Relaxed crystal structures

Ta2WRe (Fm-3m), relaxed in revTPSS:
{"group": "Fm-3m", "cell": {"a": 6.373}, "sites": [["Ta", "8c", 0.25, 0.25, 0.25], ["W", "4a", 0, 0, 0], ["Re", "4b", 0.5, 0.5, 0.5]]}

Ta16W11Os5 (Im-3m), relaxed in r2SCAN:
{"group": "Im-3m", "cell": {"a": 12.827}, "sites": [["W", "2a", 0, 0, 0], ["W", "6b", 0, 0.5, 0.5], ["W", "24h", 0, 0.2497, 0.2497], ["W", "12d", 0.25, 0, 0.5], ["Os", "12e", 0.2482, 0, 0], ["Os", "8c", 0.25, 0.25, 0.25], ["Ta", "16f", 0.1245, 0.1245, 0.1245], ["Ta", "48k", 0.1251, 0.1251, 0.3742]]}
